Relaxed crystal structures

GdCoAl5 (P4/mmm), relaxed in r2SCAN:
{"group": "P4/mmm", "cell": {"a": 4.189, "c": 6.851}, "sites": [["Gd", "1a", 0, 0, 0], ["Co", "1b", 0, 0, 0.5], ["Al", "1c", 0.5, 0.5, 0], ["Al", "4i", 0, 0.5, 0.3129]]}
